Relaxed point defects in Ba2Sc2O5 (Pbam)

Each is one defect in a periodic cell, named by the atoms that it adds and removes. Nearby atoms may have rearranged, and its site needn't be the most stable one. Unless it was free, the lattice is the bulk crystal's, which may come from another functional.

Ba in place of one O atom (Ba17O39Sc16, charge +3, atomic moments summing to 0.7 μB), loosely relaxed in r2SCAN:
72
Lattice="-5.9674 0 7.9929 -5.9674 0 -7.9929 0 -11.8078 0" pbc="T T T"
O -6.013 -8.575 -6.157
O -5.857 -11.695 -6.004
Sc -7.293 -10.183 -6.023
O -5.883 -2.951 -6.007
Sc -4.56 -1.483 -5.935
Sc -4.316 -7.562 -5.463
O -7.719 -10.64 -4.071
Ba -7.515 -7.387 -4.073
O -7.243 -4.724 -4.003
Ba -4.388 -4.32 -3.981
Ba -7.367 -1.536 -4.027
O -4.118 -1.203 -3.95
Ba -4.522 -10.451 -3.89
O -4.972 -6.904 -3.788
O -9.054 -9.026 -2.079
Sc -7.366 -10.287 -2.044
O -3.099 -8.942 -2.042
O -6.075 -8.808 -2.02
Sc -4.459 -7.493 -1.961
Sc -1.549 -4.39 -1.985
Sc -7.559 -4.343 -2.003
O -5.883 -3.093 -1.999
O -8.83 -2.83 -2.032
Sc -4.559 -1.617 -1.969
O -5.97 -0.053 -2.002
O -9.146 -5.993 -1.89
O -2.99 -5.923 -1.938
O -2.87 -2.92 -1.915
O -7.751 -10.617 -0.004
O -1.814 -10.579 -0.004
Ba -10.436 -10.382 -0.004
Ba -4.62 -10.384 -0.007
Ba -7.504 -7.497 0
Ba -2.083 -7.53 -0.001
O -4.865 -7.105 -0.003
Ba -11.058 -6.732 -0.009
O -0.854 -5.002 -0.014
O -7.208 -4.761 -0.006
Ba -4.45 -4.405 -0.006
Ba -10.193 -3.834 -0.002
Ba -7.312 -1.467 -0.003
Ba -1.417 -1.45 -0.003
O -10.092 -1.194 -0.003
O -4.15 -1.171 -0.004
O -9.131 -5.994 1.885
O -2.991 -5.922 1.929
O -2.868 -2.924 1.904
Sc -7.369 -10.285 2.035
O -3.1 -8.941 2.037
O -6.074 -8.81 2.012
Sc -4.461 -7.492 1.956
Sc -1.544 -4.395 1.973
Sc -7.557 -4.346 1.995
O -5.881 -3.095 1.988
O -8.829 -2.832 2.026
Sc -4.558 -1.619 1.959
O -5.969 -0.053 1.994
O -9.055 -9.023 2.069
O -4.978 -6.899 3.781
Ba -4.522 -10.455 3.883
O -4.118 -1.206 3.941
O -7.238 -4.725 3.996
Ba -4.384 -4.319 3.971
Ba -7.366 -1.535 4.016
O -7.718 -10.637 4.062
Ba -7.52 -7.387 4.056
Sc -4.312 -7.571 5.45
Sc -4.56 -1.482 5.927
O -5.857 -11.694 5.996
Sc -7.293 -10.181 6.015
O -5.883 -2.949 5.998
O -6.017 -8.566 6.147

Ba in place of one O atom (Ba17O39Sc16, charge +1, atomic moments summing to 1.6 μB), loosely relaxed in r2SCAN:
72
Lattice="-5.9674 0 7.9929 -5.9674 0 -7.9929 0 -11.8078 0" pbc="T T T"
O -6.018 -8.626 -6.144
O -5.907 -11.725 -6.003
Sc -7.311 -10.203 -6.024
O -5.867 -2.934 -6
Sc -4.489 -1.423 -5.94
Sc -4.343 -7.51 -5.5
O -7.747 -10.653 -4.078
Ba -7.516 -7.362 -4.088
O -7.238 -4.707 -3.98
Ba -4.4 -4.313 -3.999
Ba -7.342 -1.543 -4.031
Ba -4.468 -10.467 -3.942
O -4.164 -1.257 -3.915
O -4.953 -6.908 -3.784
Sc -7.366 -10.274 -2.076
O -9.067 -9.021 -2.091
O -3.108 -8.954 -2.018
O -6.087 -8.786 -2.046
Sc -4.457 -7.498 -1.965
Sc -7.559 -4.351 -1.983
Sc -1.526 -4.412 -1.995
O -5.875 -3.104 -1.975
O -8.832 -2.837 -2.024
O -5.967 -0.046 -2.003
O -9.068 -5.992 -1.909
O -3.004 -5.926 -1.949
O -2.863 -2.923 -1.923
Sc -4.562 -1.627 -1.946
O -7.702 -10.552 -0.049
O -1.838 -10.62 0.01
Ba -10.395 -10.405 0.041
Ba -4.636 -10.387 -0.005
Ba -7.509 -7.519 0.001
Ba -2.079 -7.483 0.004
O -4.861 -7.109 -0.009
Ba -11.038 -6.766 -0.006
O -0.965 -4.892 -0.01
O -7.165 -4.79 -0.001
Ba -4.415 -4.406 0
Ba -10.262 -3.823 -0.001
Ba -1.4 -1.481 0.001
Ba -7.365 -1.43 0.035
O -10.139 -1.227 -0.049
O -4.14 -1.172 0.008
Sc -4.475 -7.517 1.947
O -9.093 -5.968 1.886
O -3.013 -5.918 1.944
O -2.86 -2.918 1.921
Sc -7.432 -10.334 2.036
O -3.108 -8.95 2.017
O -6.089 -8.819 2
Sc -7.559 -4.364 1.98
Sc -1.512 -4.397 1.972
O -5.873 -3.088 1.99
O -8.84 -2.865 2.011
Sc -4.545 -1.616 1.968
O -5.939 -0.036 1.992
O -9.037 -8.952 2.076
O -4.944 -6.954 3.783
Ba -4.556 -10.429 3.892
O -4.101 -1.185 3.936
O -7.231 -4.738 3.965
Ba -4.391 -4.352 3.977
Ba -7.41 -1.508 3.979
O -7.666 -10.573 4.099
Ba -7.508 -7.405 4.069
Sc -4.329 -7.534 5.504
Sc -4.562 -1.487 5.906
O -5.855 -11.697 6.004
O -5.887 -2.947 5.952
Sc -7.288 -10.187 6.056
O -6.021 -8.6 6.173

Ba in place of one Sc atom (Ba17O40Sc15, charge -1), loosely relaxed in r2SCAN:
72
Lattice="-5.9674 0 7.9929 -5.9674 0 -7.9929 0 -11.8078 0" pbc="T T T"
O -6.137 -8.764 -5.996
O -5.815 -3.226 -5.995
O -6.441 -0.065 -5.997
O -7.892 -10.573 -3.963
Ba -7.602 -7.433 -3.996
O -4.838 -7.065 -4.01
O -7.138 -4.811 -3.988
Ba -4.357 -4.413 -4.027
Ba -7.398 -1.491 -3.999
Ba -4.622 -10.204 -3.936
O -3.78 -0.806 -3.554
O -5.857 -3.05 -2.057
Sc -7.433 -10.266 -1.988
O -9.126 -8.945 -1.963
O -3.158 -8.945 -2.036
O -6.111 -8.775 -2.027
Sc -10.395 -7.442 -1.993
Sc -4.427 -7.443 -2.004
O -8.957 -5.942 -1.987
O -2.99 -5.942 -2.01
Sc -7.515 -4.376 -2.011
Sc -1.549 -4.377 -1.986
O -8.867 -2.952 -2.041
O -2.9 -2.952 -1.958
O -6.06 -0.037 -1.981
Sc -4.529 -1.552 -1.92
O -9.752 -0.81 -0.442
Ba -10.587 -10.205 -0.062
O -1.922 -10.574 -0.037
O -7.734 -10.541 0.017
Ba -4.629 -10.279 -0.008
Ba -7.58 -7.446 -0.019
Ba -1.638 -7.432 -0.001
O -10.807 -7.065 0.013
O -4.832 -7.085 -0.015
O -7.046 -4.805 -0.04
O -1.17 -4.811 -0.01
Ba -10.322 -4.413 0.03
Ba -4.338 -4.423 -0.02
Ba -7.29 -1.529 -0.037
Ba -1.433 -1.492 0.003
O -4.123 -1.134 0.036
Sc -7.392 -10.236 1.996
Sc -1.537 -10.219 1.997
O -9.154 -9.024 1.997
O -3.208 -8.945 1.997
O -6.127 -8.728 1.997
Sc -10.388 -7.485 1.997
Sc -4.45 -7.438 1.997
O -8.877 -6.026 1.999
O -3.021 -5.922 1.998
Sc -7.404 -4.482 1.998
Sc -1.529 -4.356 1.998
O -8.675 -3.084 1.999
O -5.759 -3.121 1.998
O -2.845 -2.868 1.998
Sc -4.535 -1.584 1.997
Ba -10.256 -1.214 1.999
O -6.006 -0.042 1.997
O -7.732 -10.538 3.976
Ba -4.633 -10.279 4.002
Ba -7.576 -7.446 4.015
O -4.829 -7.086 4.01
O -7.047 -4.806 4.035
Ba -4.341 -4.424 4.015
Ba -7.288 -1.529 4.032
O -4.121 -1.134 3.958
Sc -4.528 -1.553 5.915
Sc -7.431 -10.265 5.982
O -6.111 -8.774 6.025
O -6.058 -0.036 5.976
O -5.857 -3.05 6.053

Sc in place of one O atom (Ba16O39Sc17, charge +1), relaxed in r2SCAN:
72
Lattice="-5.9674 0 7.9929 -5.9674 0 -7.9929 0 -11.8078 0" pbc="T T T"
Sc -5.958 -11.797 -7.836
Sc -7.417 -10.144 -5.88
O -6.047 -8.696 -5.924
O -5.886 -3.11 -5.929
Sc -4.518 -1.659 -5.884
O -7.71 -10.652 -3.963
Ba -4.524 -10.278 -3.998
Ba -7.409 -1.526 -3.998
O -4.227 -1.158 -3.965
Ba -7.505 -7.384 -3.945
O -4.795 -7.049 -3.912
O -7.14 -4.753 -3.914
Ba -4.428 -4.418 -3.949
O -8.973 -8.832 -2.107
Sc -10.336 -7.375 -2.086
Sc -1.597 -4.435 -2.088
O -2.961 -2.977 -2.105
Sc -7.326 -10.23 -1.992
Sc -4.359 -7.496 -1.953
O -2.928 -5.984 -1.991
O -9.003 -5.827 -1.991
Sc -7.575 -4.311 -1.953
Sc -4.61 -1.575 -1.992
O -5.966 -11.806 -1.931
O -3.068 -9.001 -1.938
O -6.029 -8.764 -1.946
O -5.906 -3.039 -1.944
O -8.87 -2.81 -1.938
O -7.799 -10.556 -0.005
O -1.533 -10.514 0.021
Ba -4.547 -10.352 0.018
Ba -10.26 -9.686 0.017
Ba -7.494 -7.362 0.017
Ba -1.546 -7.398 0.016
O -10.723 -7.092 -0.006
O -4.807 -7.051 0.022
O -7.122 -4.759 0.02
O -1.215 -4.711 -0.005
Ba -10.389 -4.409 0.014
Ba -4.432 -4.445 0.015
Ba -1.664 -2.106 0.003
Ba -7.395 -1.447 0.014
O -10.394 -1.281 0.013
O -4.126 -1.239 -0.008
O -5.965 -11.805 1.974
Sc -7.377 -10.246 2.008
O -3.118 -9.01 2
O -6.047 -8.788 1.993
Sc -4.383 -7.485 1.998
O -2.912 -6.01 2.017
O -9.02 -5.797 2.015
Sc -7.551 -4.321 1.993
O -5.889 -3.011 1.988
O -8.821 -2.799 1.988
Sc -4.555 -1.557 2.005
O -8.985 -8.787 2.076
Sc -10.363 -7.344 2.096
Sc -1.57 -4.457 2.092
O -2.946 -3.012 2.067
O -7.115 -4.783 3.947
O -7.766 -10.637 3.996
Ba -4.549 -10.317 4.013
Ba -7.528 -7.409 3.971
O -4.821 -7.023 3.951
Ba -4.404 -4.4 3.967
Ba -7.389 -1.492 4.006
O -4.173 -1.168 3.999
Sc -7.352 -10.183 5.937
O -6.026 -8.736 5.924
O -5.897 -3.096 5.926
Sc -4.588 -1.633 5.935
O -6.011 -0.035 6.013

Sc in place of one O atom (Ba16O39Sc17, charge +3, atomic moments summing to 1 μB), relaxed in r2SCAN:
72
Lattice="-5.9674 0 7.9929 -5.9674 0 -7.9929 0 -11.8078 0" pbc="T T T"
Sc -5.973 -11.804 -7.83
O -5.879 -3.075 -5.956
Sc -7.479 -10.068 -5.895
O -6.056 -8.723 -5.949
Sc -4.454 -1.73 -5.902
O -7.692 -10.703 -4.02
Ba -4.525 -10.245 -3.974
Ba -7.41 -1.565 -3.963
O -4.244 -1.109 -4.023
Ba -7.517 -7.351 -3.939
O -4.801 -7.066 -3.936
O -7.132 -4.733 -3.937
Ba -4.417 -4.447 -3.943
O -8.984 -8.849 -2.111
Sc -10.344 -7.376 -2.087
Sc -1.589 -4.434 -2.089
O -2.948 -2.959 -2.116
O -5.962 -11.805 -1.966
Sc -7.323 -10.243 -2.016
O -6.028 -8.783 -1.978
Sc -4.369 -7.487 -1.957
O -2.929 -5.977 -2.001
O -9.002 -5.832 -1.999
Sc -7.565 -4.319 -1.956
O -5.906 -3.021 -1.976
Sc -4.609 -1.564 -2.016
O -3.081 -9.006 -1.921
O -8.856 -2.803 -1.914
O -7.772 -10.564 -0.007
Ba -4.591 -10.339 0.022
Ba -10.201 -9.739 -0.036
Ba -7.492 -7.362 0.004
Ba -1.561 -7.364 0.002
O -10.719 -7.108 -0.005
O -4.81 -7.052 0.014
O -7.117 -4.758 0.013
O -1.218 -4.699 -0.004
Ba -10.376 -4.448 0.001
Ba -4.438 -4.442 0.001
Ba -1.73 -2.073 -0.046
Ba -7.341 -1.465 0.014
O -4.155 -1.241 -0.007
O -1.646 -10.657 0.086
O -10.287 -1.128 0.079
O -5.966 -11.806 1.998
Sc -7.348 -10.238 2.017
O -3.128 -8.965 2.012
O -6.045 -8.78 2.002
Sc -4.403 -7.449 2.002
O -2.928 -5.973 2.019
O -9.007 -5.831 2.016
Sc -7.53 -4.356 1.997
O -5.89 -3.021 1.998
O -8.808 -2.84 1.997
Sc -4.583 -1.566 2.016
O -9.002 -8.846 2.062
Sc -10.346 -7.375 2.081
Sc -1.588 -4.427 2.079
O -2.929 -2.955 2.062
O -7.746 -10.639 4.02
Ba -4.571 -10.304 4.005
Ba -7.536 -7.408 3.977
O -4.839 -7.022 3.964
O -7.098 -4.781 3.959
Ba -4.398 -4.396 3.976
Ba -7.363 -1.506 4.004
O -4.192 -1.171 4.026
Sc -7.388 -10.183 5.958
O -6.037 -8.762 5.964
O -5.889 -3.065 5.967
Sc -4.553 -1.63 5.961
O -5.997 -0.023 6.107

Sc in place of one O atom (Ba16O39Sc17, charge +5), loosely relaxed in r2SCAN:
72
Lattice="-5.9674 0 7.9929 -5.9674 0 -7.9929 0 -11.8078 0" pbc="T T T"
Sc -5.987 -0.03 -7.439
O -5.764 -10.249 -6.208
O -6.145 -1.666 -6.22
O -4.827 -7.185 -4.084
O -7.108 -4.624 -4.082
O -7.957 -10.78 -4.006
Ba -4.372 -4.54 -3.953
O -3.974 -1.01 -4.023
Ba -4.389 -10.241 -3.94
Ba -7.567 -7.258 -3.939
Ba -7.541 -1.557 -3.947
O -8.922 -8.772 -2.174
O -3.016 -3.036 -2.195
O -5.962 -11.802 -2.131
Sc -7.279 -10.224 -2.106
O -5.99 -8.768 -2.118
Sc -10.348 -7.386 -2.06
Sc -1.585 -4.42 -2.071
O -5.947 -3.028 -2.129
Sc -4.653 -1.576 -2.12
Sc -4.345 -7.518 -1.984
O -2.924 -5.99 -2.027
O -9.01 -5.816 -2.015
Sc -7.589 -4.286 -1.989
O -3.028 -9.006 -1.802
O -8.908 -2.805 -1.822
Ba -10 -9.893 -0.185
Ba -1.953 -1.936 -0.193
O -7.531 -10.482 -0.064
Ba -7.418 -7.393 -0.061
Ba -4.517 -4.406 -0.062
O -4.417 -1.339 -0.072
Ba -4.655 -10.367 -0.024
Ba -1.583 -7.299 -0.037
O -4.797 -7.071 -0.038
O -7.13 -4.722 -0.038
Ba -10.357 -4.491 -0.031
Ba -7.271 -1.443 -0.034
O -10.779 -7.156 0.085
O -1.164 -4.649 0.08
O -9.996 -0.755 0.248
O -1.966 -11.099 0.326
O -5.968 -11.802 2.036
Sc -7.288 -10.235 2.023
O -8.942 -8.956 2.033
O -5.958 -8.803 2.015
O -2.883 -8.654 1.983
Sc -10.135 -7.399 2.011
Sc -4.422 -7.402 1.988
O -8.801 -5.996 1.996
O -3.125 -5.8 1.997
Sc -7.503 -4.392 1.987
Sc -1.789 -4.394 2.013
O -9.042 -3.14 1.984
O -5.973 -2.988 2.022
O -2.997 -2.848 2.042
Sc -4.642 -1.557 2.026
Sc -1.745 -10.209 2.131
Sc -10.174 -1.584 2.112
Ba -7.464 -7.457 4.028
O -4.823 -7.045 3.994
O -7.102 -4.764 3.989
Ba -4.465 -4.342 4.03
O -7.576 -10.583 4.133
Ba -4.658 -10.275 4.063
Ba -7.27 -1.516 4.069
O -4.353 -1.193 4.139
Sc -7.362 -10.229 6.087
O -6.017 -8.794 6.087
O -5.915 -3.017 6.082
Sc -4.573 -1.572 6.101
O -6.001 -0.009 6.47

Sc in place of one O atom (Ba16O39Sc17, charge -1, atomic moments summing to 1.1 μB), loosely relaxed in r2SCAN:
72
Lattice="-5.9674 0 7.9929 -5.9674 0 -7.9929 0 -11.8078 0" pbc="T T T"
O -6.11 -8.463 -6.458
O -5.876 -11.693 -6.087
Sc -7.288 -10.146 -6.113
O -5.865 -3 -6.103
Sc -4.537 -1.542 -5.988
O -7.617 -10.551 -4.156
Ba -7.481 -7.367 -4.089
O -4.825 -7.135 -4.05
O -7.16 -4.645 -4.098
Ba -4.399 -4.426 -3.995
Ba -7.388 -1.496 -4.006
O -4.073 -1.155 -3.998
Ba -4.546 -10.348 -3.946
Sc -10.202 -7.397 -2.167
Sc -7.433 -10.328 -2.073
O -9.055 -9.003 -2.134
O -3.186 -8.931 -2.057
O -6.121 -8.812 -2.082
Sc -4.63 -7.419 -2.085
O -8.811 -5.946 -2.112
O -5.828 -3.009 -2.056
O -3.073 -5.876 -1.997
Sc -7.423 -4.4 -2.047
Sc -1.489 -4.403 -1.958
O -8.806 -2.909 -2.041
Sc -4.5 -1.569 -2.012
Sc -10.412 -1.49 -1.973
O -5.918 -0.017 -2.035
O -2.813 -2.888 -1.915
Ba -10.345 -10.329 -0.056
Ba -7.54 -7.395 -0.063
Ba -4.494 -4.418 -0.056
Ba -7.351 -1.48 -0.052
O -1.964 -10.616 -0.004
O -7.637 -10.534 0.023
Ba -4.735 -10.367 -0.017
Ba -2.448 -7.558 -0.019
Sc -11.867 -6.939 -0.007
O -0.984 -5.165 0.02
O -7.219 -4.62 0.021
Ba -10.147 -4.246 -0.023
Ba -1.37 -1.438 -0.012
O -4.164 -1.163 -0.022
O -4.912 -7.185 0.05
O -10.037 -1.239 0.051
O -2.819 -2.858 1.887
O -3.123 -5.863 1.987
Sc -1.543 -4.389 1.951
Sc -7.487 -4.327 2.048
O -5.804 -3.097 2.004
Sc -4.537 -1.604 1.957
O -5.975 -0.048 2.022
Sc -7.372 -10.263 2.078
O -9.108 -9.135 2.081
O -3.17 -8.947 2.077
O -6.14 -8.757 2.104
Sc -4.542 -7.482 2.104
Sc -10.134 -7.445 2.113
O -8.698 -6.016 2.108
O -8.819 -2.87 2.061
Ba -4.475 -10.432 3.991
O -4.908 -7.018 3.994
Ba -4.352 -4.35 4.035
O -4.178 -1.269 3.951
O -7.675 -10.601 4.121
O -7.116 -4.643 4.066
Ba -7.298 -1.518 4.059
Ba -7.522 -7.364 4.155
O -5.915 -11.719 6.07
Sc -7.325 -10.162 6.084
O -5.844 -2.973 6.129
O -6.095 -8.527 6.413

Sc in place of one O atom (Ba16O39Sc17, charge +2, atomic moments summing to 0.6 μB), loosely relaxed in r2SCAN:
72
Lattice="-5.9674 0 7.9929 -5.9674 0 -7.9929 0 -11.8078 0" pbc="T T T"
Sc -5.965 -11.802 -7.857
Sc -7.424 -10.118 -5.882
O -6.058 -8.692 -5.927
O -5.876 -3.112 -5.931
Sc -4.51 -1.684 -5.887
O -7.718 -10.66 -3.973
Ba -4.532 -10.276 -3.979
Ba -7.401 -1.532 -3.978
O -4.22 -1.15 -3.976
Ba -7.512 -7.378 -3.942
O -4.801 -7.048 -3.923
O -7.132 -4.754 -3.925
Ba -4.421 -4.423 -3.945
O -8.98 -8.831 -2.101
Sc -10.341 -7.37 -2.085
Sc -1.592 -4.439 -2.087
O -2.954 -2.976 -2.103
Sc -7.325 -10.233 -1.995
O -6.03 -8.771 -1.954
Sc -4.363 -7.491 -1.959
O -2.922 -5.985 -1.995
O -9.009 -5.824 -1.995
Sc -7.57 -4.315 -1.96
O -5.904 -3.034 -1.952
Sc -4.608 -1.573 -1.995
O -5.966 -11.807 -1.946
O -3.072 -8.998 -1.935
O -8.863 -2.81 -1.934
O -7.798 -10.569 0
O -1.576 -10.562 0.035
Ba -4.563 -10.342 0.014
Ba -10.227 -9.698 -0.011
Ba -7.494 -7.358 0.016
Ba -1.554 -7.392 0.012
O -10.724 -7.093 0
O -4.806 -7.051 0.018
O -7.125 -4.757 0.017
O -1.211 -4.713 0
Ba -10.38 -4.416 0.01
Ba -4.437 -4.448 0.014
Ba -1.705 -2.106 -0.018
Ba -7.373 -1.462 0.012
O -10.353 -1.232 0.028
O -4.133 -1.233 0
O -5.966 -11.806 1.985
Sc -7.357 -10.242 2.012
O -3.122 -9.001 1.993
O -6.042 -8.787 1.995
Sc -4.385 -7.475 1.997
O -2.909 -6.002 2.02
O -9.025 -5.804 2.02
Sc -7.55 -4.331 1.995
O -5.893 -3.017 1.993
O -8.815 -2.806 1.985
Sc -4.576 -1.564 2.011
O -8.992 -8.81 2.067
Sc -10.354 -7.357 2.094
Sc -1.58 -4.446 2.091
O -2.941 -2.993 2.064
O -7.761 -10.642 4.001
Ba -4.551 -10.306 4.005
Ba -7.531 -7.404 3.968
O -4.826 -7.025 3.955
O -7.109 -4.781 3.953
Ba -4.403 -4.403 3.966
Ba -7.385 -1.502 4.003
O -4.176 -1.165 4.003
Sc -7.37 -10.174 5.938
O -6.033 -8.739 5.937
O -5.895 -3.083 5.938
Sc -4.568 -1.638 5.938
O -5.99 -0.018 6.05

Sc in place of one O atom (Ba16O39Sc17, charge +4, atomic moments summing to 0.4 μB), relaxed in r2SCAN:
72
Lattice="-5.9674 0 7.9929 -5.9674 0 -7.9929 0 -11.8078 0" pbc="T T T"
O -6.001 -8.853 -5.98
O -5.9 -3.043 -5.979
Sc -7.506 -10.088 -5.895
Sc -4.459 -1.732 -5.92
O -7.718 -10.714 -4.024
Ba -4.536 -10.241 -3.963
O -4.823 -7.066 -3.956
Ba -7.399 -1.575 -3.952
O -4.241 -1.108 -4.049
Ba -7.529 -7.351 -3.941
O -7.129 -4.731 -3.938
Ba -4.411 -4.446 -3.949
O -8.991 -8.862 -2.085
Sc -10.349 -7.383 -2.073
Sc -1.587 -4.427 -2.079
O -2.932 -2.939 -2.096
O -5.95 -11.799 -1.988
Sc -7.312 -10.244 -2.025
O -6.03 -8.776 -1.998
Sc -4.381 -7.467 -1.965
O -2.936 -5.967 -2.009
O -8.995 -5.845 -1.995
O -5.901 -3.017 -1.987
Sc -4.602 -1.561 -2.023
O -3.096 -8.988 -1.92
Sc -7.558 -4.328 -1.95
O -8.848 -2.808 -1.877
Sc -0.018 -11.739 -0.01
O -7.716 -10.556 0
Ba -4.613 -10.328 0.018
Ba -10.098 -9.746 -0.013
Ba -7.475 -7.358 0.005
Ba -1.571 -7.354 0.006
O -10.728 -7.119 0.007
O -4.808 -7.054 0.01
O -7.103 -4.759 0.011
O -1.228 -4.699 0.005
Ba -10.375 -4.475 0.009
Ba -4.438 -4.437 0.005
Ba -1.767 -2.064 -0.013
Ba -7.306 -1.469 0.017
O -4.184 -1.247 0.001
O -1.703 -10.737 0.089
O -10.272 -0.97 0.103
O -5.951 -11.8 2.024
Sc -7.32 -10.235 2.031
O -3.119 -8.948 2.007
O -6.031 -8.775 2.019
Sc -4.405 -7.439 2.003
O -2.935 -5.965 2.028
O -8.995 -5.85 2.019
Sc -7.532 -4.358 1.99
O -5.899 -3.016 2.008
O -8.824 -2.85 1.96
Sc -4.591 -1.569 2.033
O -8.986 -8.854 2.06
Sc -10.34 -7.387 2.078
Sc -1.595 -4.427 2.084
O -2.932 -2.946 2.071
O -7.76 -10.642 4.021
Ba -4.57 -10.291 4.01
Ba -7.53 -7.384 3.974
O -4.838 -7.034 3.98
O -7.104 -4.759 3.964
Ba -4.405 -4.41 3.98
Ba -7.371 -1.527 3.994
O -4.192 -1.176 4.05
Sc -7.446 -10.152 5.925
O -6.037 -8.802 5.995
O -5.877 -3.059 6.002
Sc -4.517 -1.659 5.957
O -6.044 -0.056 6.092

Sc in place of one O atom (Ba16O39Sc17, charge -2, atomic moments summing to 0.9 μB), loosely relaxed in r2SCAN:
72
Lattice="-5.9674 0 7.9929 -5.9674 0 -7.9929 0 -11.8078 0" pbc="T T T"
O -6.07 -8.503 -6.478
O -5.865 -11.698 -6.075
Sc -7.35 -10.225 -6.093
O -5.884 -2.978 -6.093
Sc -4.54 -1.539 -5.98
O -7.513 -10.435 -4.089
Ba -7.445 -7.382 -4.102
O -7.183 -4.642 -4.084
O -4.811 -7.155 -4.012
Ba -4.422 -4.438 -4.011
Ba -7.44 -1.467 -4.035
O -4.068 -1.135 -4.01
Ba -4.564 -10.335 -3.947
Sc -10.234 -7.397 -2.245
O -9.06 -8.991 -2.08
O -3.173 -8.919 -2.072
O -8.814 -5.977 -2.096
O -5.84 -3.025 -2.078
Sc -7.414 -10.31 -2.027
O -6.11 -8.791 -2.012
Sc -4.611 -7.413 -2.042
O -3.066 -5.881 -1.992
Sc -7.433 -4.412 -2.046
Sc -1.495 -4.399 -1.962
O -8.815 -2.919 -2.021
Sc -4.519 -1.583 -2.047
Sc -10.432 -1.505 -1.95
O -5.91 -0.009 -2.026
O -2.823 -2.888 -1.938
O -1.914 -10.55 -0.08
Ba -7.522 -7.404 -0.053
Ba -7.335 -1.494 -0.053
O -4.218 -1.227 -0.064
O -7.646 -10.556 0.044
Ba -10.365 -10.352 -0.046
Ba -4.671 -10.411 0.026
Ba -2.406 -7.583 -0.009
Sc -11.845 -6.892 -0.002
O -1.002 -5.14 -0.012
O -7.216 -4.633 0.022
Ba -4.478 -4.397 -0.05
Ba -10.172 -4.22 -0.005
Ba -1.431 -1.411 0.016
O -4.895 -7.17 0.069
O -10.032 -1.231 0.067
Sc -1.518 -4.427 1.946
O -2.839 -2.923 1.87
O -9.099 -9.095 2.044
O -3.104 -5.884 1.986
Sc -7.486 -4.319 2.042
O -5.807 -3.088 1.991
Sc -4.486 -1.569 1.954
O -6.001 -0.064 2.02
Sc -7.373 -10.262 2.077
O -3.151 -8.918 2.101
O -6.123 -8.765 2.106
Sc -4.527 -7.474 2.102
O -8.718 -6.029 2.071
O -8.828 -2.878 2.066
Sc -10.194 -7.438 2.155
Ba -4.399 -10.493 3.941
O -4.957 -6.965 3.963
Ba -4.342 -4.317 4.019
Ba -7.283 -1.516 4.048
O -4.257 -1.367 3.997
O -7.698 -10.606 4.097
Ba -7.555 -7.352 4.139
O -7.128 -4.645 4.056
Sc -7.291 -10.136 6.041
O -5.902 -11.712 6.052
O -5.863 -2.979 6.154
O -6.069 -8.489 6.389

Sc in place of one Ba atom (Ba15O40Sc17, charge +1), loosely relaxed in r2SCAN:
72
Lattice="-5.9674 0 7.9929 -5.9674 0 -7.9929 0 -11.8078 0" pbc="T T T"
O -5.541 -11.44 -6.285
Sc -7.278 -10.177 -6.099
O -5.903 -2.855 -6.082
O -6.206 -8.546 -6.024
O -7.696 -10.603 -4.057
O -4.207 -1.146 -4.05
Ba -4.595 -10.268 -4
Ba -7.567 -7.382 -4.029
O -4.731 -7.167 -4.046
O -7.096 -4.724 -4.034
Ba -4.385 -4.41 -4.045
Ba -7.364 -1.548 -3.998
Sc -7.388 -10.31 -2.026
O -3.14 -8.94 -1.967
O -6.199 -8.75 -1.988
Sc -4.426 -7.465 -2.006
O -8.86 -6.029 -1.973
O -3.054 -5.849 -2.018
Sc -7.538 -4.386 -2.001
Sc -1.588 -4.315 -2.009
O -5.858 -3.051 -2.04
O -8.859 -2.912 -1.991
O -2.868 -2.814 -2.044
Sc -4.565 -1.566 -2.025
O -6.006 -0.009 -1.989
Sc -10.387 -7.617 -1.893
O -9.353 -9.391 -1.623
O -9.904 -0.832 -0.103
O -1.928 -10.692 0.01
Ba -4.57 -10.303 0.014
Ba -7.519 -7.384 0.014
Ba -1.645 -7.355 -0.025
O -4.831 -7.079 0.008
O -10.843 -6.968 -0.026
O -7.107 -4.71 0.006
O -1.196 -4.689 -0.009
Ba -10.358 -4.406 -0.024
Ba -4.384 -4.397 0.001
Ba -7.286 -1.578 -0.004
Ba -1.434 -1.482 -0.023
O -4.202 -1.216 -0.007
O -7.845 -10.768 0.056
Sc -9.873 -10.566 0.115
O -9.275 -9.229 1.685
Sc -10.399 -7.536 1.898
O -8.875 -2.859 1.924
Sc -10.473 -1.459 1.948
O -5.959 -11.788 2.037
O -3.106 -8.947 1.977
O -6.154 -8.728 2.028
Sc -4.399 -7.477 2.02
O -8.923 -5.964 1.967
O -3.034 -5.856 2.012
Sc -7.552 -4.348 1.994
Sc -1.594 -4.31 1.977
O -5.866 -3.034 2.046
O -2.887 -2.837 2.025
Sc -4.552 -1.564 2.015
Sc -7.36 -10.277 2.057
O -7.823 -10.572 4.012
Ba -4.569 -10.299 3.995
Ba -7.584 -7.395 4.035
O -7.12 -4.757 4.001
Ba -4.402 -4.445 4.031
Ba -7.373 -1.49 3.988
O -4.102 -1.134 4.02
O -4.702 -7.191 4.071
O -6.178 -8.668 5.993
O -5.861 -2.991 6.021
Sc -4.547 -1.5 5.976
O -6.01 -0.003 5.973
Sc -7.359 -10.227 6.06
